Relaxed structures from a DFT study of CNHC adsorbed on Ni(111)

They can include metastable forms and reference structures, such as a clean host or a free molecule. Learned potentials proposed many of the starting structures, and made any amorphous part.

A slab (C2HNNi64, net moment 37 μB), relaxed in rev-vdW-DF2 with the first 32 atoms held:
68
Lattice="9.8909 0 0 -4.9455 8.5658 0 0 0 22.5" pbc="T T F"
Ni 0 0 6
Ni 2.473 0 6
Ni 4.946 0 6
Ni 7.418 0 6
Ni -1.236 2.141 6
Ni 1.236 2.141 6
Ni 3.709 2.141 6
Ni 6.182 2.141 6
Ni -2.473 4.283 6
Ni 0 4.283 6
Ni 2.473 4.283 6
Ni 4.946 4.283 6
Ni -3.709 6.424 6
Ni -1.236 6.424 6
Ni 1.236 6.424 6
Ni 3.709 6.424 6
Ni 0 1.428 8.019
Ni 2.473 1.428 8.019
Ni 4.946 1.428 8.019
Ni 7.418 1.428 8.019
Ni -1.236 3.569 8.019
Ni 1.236 3.569 8.019
Ni 3.709 3.569 8.019
Ni 6.182 3.569 8.019
Ni -2.473 5.71 8.019
Ni 0 5.71 8.019
Ni 2.473 5.71 8.019
Ni 4.946 5.71 8.019
Ni -3.709 7.852 8.019
Ni -1.236 7.852 8.019
Ni 1.236 7.852 8.019
Ni 3.709 7.852 8.019
Ni 1.23 0.717 10.029
Ni 3.709 0.718 10.02
Ni 4.954 2.849 10.033
Ni 7.428 2.85 10.036
Ni 2.475 2.854 10.026
Ni 1.242 4.983 10.001
Ni 6.192 4.992 10.033
Ni -2.476 7.136 10.02
Ni -0.017 7.148 9.991
Ni 2.488 7.141 10.001
Ni 4.948 7.137 10.026
Ni 6.205 0.697 10.065
Ni 8.649 0.707 10.066
Ni 0.004 2.863 10.066
Ni -1.21 4.985 10.065
Ni 3.713 4.994 10.054
Ni 1.173 6.461 11.937
Ni 0.036 0.004 12.03
Ni 4.912 0.032 12.013
Ni 1.251 2.108 12.03
Ni 3.725 2.139 12.026
Ni 6.2 2.133 12.042
Ni -2.456 4.271 12.042
Ni 4.984 4.261 12.032
Ni -3.699 6.412 12.026
Ni -1.281 6.437 12.013
Ni -2.466 8.562 12.022
Ni -1.229 2.137 12.05
Ni 2.509 4.246 12.092
Ni 3.759 6.412 12.092
Ni 0.008 4.278 12.236
Ni 2.481 8.561 12.236
C 1.344 5.05 13.258
C 2.481 7.018 13.258
N 1.74 6.134 14.072
H 1.182 6.456 14.872

A slab (C2HNNi64, net moment 37.1 μB), relaxed in rev-vdW-DF2 with the first 32 atoms held:
68
Lattice="9.8909 0 0 -4.9455 8.5658 0 0 0 22.5" pbc="T T F"
Ni 0 0 6
Ni 2.473 0 6
Ni 4.946 0 6
Ni 7.418 0 6
Ni -1.236 2.141 6
Ni 1.236 2.141 6
Ni 3.709 2.141 6
Ni 6.182 2.141 6
Ni -2.473 4.283 6
Ni 0 4.283 6
Ni 2.473 4.283 6
Ni 4.946 4.283 6
Ni -3.709 6.424 6
Ni -1.236 6.424 6
Ni 1.236 6.424 6
Ni 3.709 6.424 6
Ni 0 1.428 8.019
Ni 2.473 1.428 8.019
Ni 4.946 1.428 8.019
Ni 7.418 1.428 8.019
Ni -1.236 3.569 8.019
Ni 1.236 3.569 8.019
Ni 3.709 3.569 8.019
Ni 6.182 3.569 8.019
Ni -2.473 5.71 8.019
Ni 0 5.71 8.019
Ni 2.473 5.71 8.019
Ni 4.946 5.71 8.019
Ni -3.709 7.852 8.019
Ni -1.236 7.852 8.019
Ni 1.236 7.852 8.019
Ni 3.709 7.852 8.019
Ni 1.247 0.715 10.033
Ni 3.721 0.72 10.035
Ni 6.183 0.719 10.034
Ni 8.657 0.715 10.032
Ni 4.951 2.848 10.011
Ni 0.006 2.857 10.036
Ni 2.478 2.863 10.038
Ni 7.425 2.862 10.038
Ni 3.696 4.999 10.012
Ni 6.206 4.999 10.01
Ni -2.455 7.14 10.024
Ni 0.004 7.127 10.029
Ni 2.465 7.14 10.024
Ni 4.951 7.13 10.025
Ni -1.241 4.98 10.074
Ni 1.252 4.981 10.076
Ni 0.009 0 12.029
Ni -1.201 2.123 12.031
Ni 1.219 2.125 12.03
Ni 0.008 4.281 12.05
Ni 4.956 4.381 11.968
Ni -1.23 6.42 12.039
Ni 1.242 6.421 12.038
Ni -3.682 6.48 12.006
Ni 3.696 6.48 12.007
Ni 0.008 8.55 12.021
Ni -2.456 8.564 12.029
Ni 2.475 8.565 12.028
Ni 3.696 2.11 12.092
Ni 6.211 2.108 12.09
Ni -2.46 4.28 12.232
Ni 2.478 4.283 12.237
C 3.81 3.504 13.268
C 6.107 3.502 13.269
N 4.96 3.737 14.057
H 4.96 4.402 14.84

A slab (C2HNNi64, net moment 37.1 μB), relaxed in rev-vdW-DF2 with the first 32 atoms held:
68
Lattice="9.8909 0 0 -4.9455 8.5658 0 0 0 22.5" pbc="T T F"
Ni 0 0 6
Ni 2.473 0 6
Ni 4.946 0 6
Ni 7.418 0 6
Ni -1.236 2.141 6
Ni 1.236 2.141 6
Ni 3.709 2.141 6
Ni 6.182 2.141 6
Ni -2.473 4.283 6
Ni 0 4.283 6
Ni 2.473 4.283 6
Ni 4.946 4.283 6
Ni -3.709 6.424 6
Ni -1.236 6.424 6
Ni 1.236 6.424 6
Ni 3.709 6.424 6
Ni 0 1.428 8.019
Ni 2.473 1.428 8.019
Ni 4.946 1.428 8.019
Ni 7.418 1.428 8.019
Ni -1.236 3.569 8.019
Ni 1.236 3.569 8.019
Ni 3.709 3.569 8.019
Ni 6.182 3.569 8.019
Ni -2.473 5.71 8.019
Ni 0 5.71 8.019
Ni 2.473 5.71 8.019
Ni 4.946 5.71 8.019
Ni -3.709 7.852 8.019
Ni -1.236 7.852 8.019
Ni 1.236 7.852 8.019
Ni 3.709 7.852 8.019
Ni 1.247 0.718 10.021
Ni 3.725 0.718 10.028
Ni 0.003 2.85 10.034
Ni 7.42 2.849 10.036
Ni 2.482 2.853 10.026
Ni -1.234 4.993 10.034
Ni 3.715 4.982 10.002
Ni -2.46 7.135 10.021
Ni 0.007 7.138 10.025
Ni 2.467 7.141 10.002
Ni 4.972 7.146 9.991
Ni 6.197 0.708 10.064
Ni 8.642 0.696 10.065
Ni 4.954 2.864 10.065
Ni 1.246 4.996 10.054
Ni 6.167 4.984 10.065
Ni 3.788 6.46 11.936
Ni 0.048 0.031 12.011
Ni 4.924 0.005 12.029
Ni 1.238 2.138 12.028
Ni 3.713 2.108 12.03
Ni 6.192 2.138 12.048
Ni 8.654 2.132 12.044
Ni -0.019 4.262 12.033
Ni 7.42 4.269 12.041
Ni -3.649 6.432 12.013
Ni -1.231 6.415 12.027
Ni -2.465 8.562 12.022
Ni 2.458 4.245 12.092
Ni 1.203 6.413 12.089
Ni 4.957 4.279 12.243
Ni 2.481 8.56 12.235
C 3.617 5.054 13.26
C 2.48 7.018 13.258
N 3.208 6.13 14.079
H 3.758 6.448 14.887

A slab (C2HNNi64, net moment 37.1 μB), relaxed in rev-vdW-DF2 with the first 32 atoms held:
68
Lattice="9.8909 0 0 -4.9455 8.5658 0 0 0 22.5" pbc="T T F"
Ni 0 0 6
Ni 2.473 0 6
Ni 4.946 0 6
Ni 7.418 0 6
Ni -1.236 2.141 6
Ni 1.236 2.141 6
Ni 3.709 2.141 6
Ni 6.182 2.141 6
Ni -2.473 4.283 6
Ni 0 4.283 6
Ni 2.473 4.283 6
Ni 4.946 4.283 6
Ni -3.709 6.424 6
Ni -1.236 6.424 6
Ni 1.236 6.424 6
Ni 3.709 6.424 6
Ni 0 1.428 8.019
Ni 2.473 1.428 8.019
Ni 4.946 1.428 8.019
Ni 7.418 1.428 8.019
Ni -1.236 3.569 8.019
Ni 1.236 3.569 8.019
Ni 3.709 3.569 8.019
Ni 6.182 3.569 8.019
Ni -2.473 5.71 8.019
Ni 0 5.71 8.019
Ni 2.473 5.71 8.019
Ni 4.946 5.71 8.019
Ni -3.709 7.852 8.019
Ni -1.236 7.852 8.019
Ni 1.236 7.852 8.019
Ni 3.709 7.852 8.019
Ni 6.175 0.703 10.037
Ni 8.648 0.713 10.023
Ni 7.42 2.842 10.024
Ni 0.007 2.852 10.038
Ni 2.481 2.853 10.04
Ni 6.185 4.945 9.967
Ni 1.244 4.995 10.04
Ni -2.427 7.157 9.97
Ni 4.907 7.157 9.966
Ni 1.258 0.694 10.064
Ni 3.708 0.713 10.066
Ni 4.941 2.862 10.075
Ni -1.233 5.016 10.062
Ni 3.725 5 10.072
Ni 0.005 7.129 10.065
Ni 2.481 7.12 10.076
Ni 6.169 6.41 11.761
Ni 4.96 -0.001 12.044
Ni 9.855 0.035 12.003
Ni 1.244 2.132 12.041
Ni 6.181 2.135 12.039
Ni 8.656 2.134 12.032
Ni 7.441 4.224 12.003
Ni 0.006 4.279 12.04
Ni 2.46 4.267 12.041
Ni 2.47 8.558 12.039
Ni 3.707 2.134 12.061
Ni 1.236 6.413 12.059
Ni 4.968 4.299 12.24
Ni -1.273 6.409 12.222
Ni 3.738 6.421 12.237
Ni -2.5 8.523 12.222
C 5.219 5.866 13.288
C -2.747 6.96 13.276
N 6.185 6.414 14.141
H -3.704 6.423 15.166
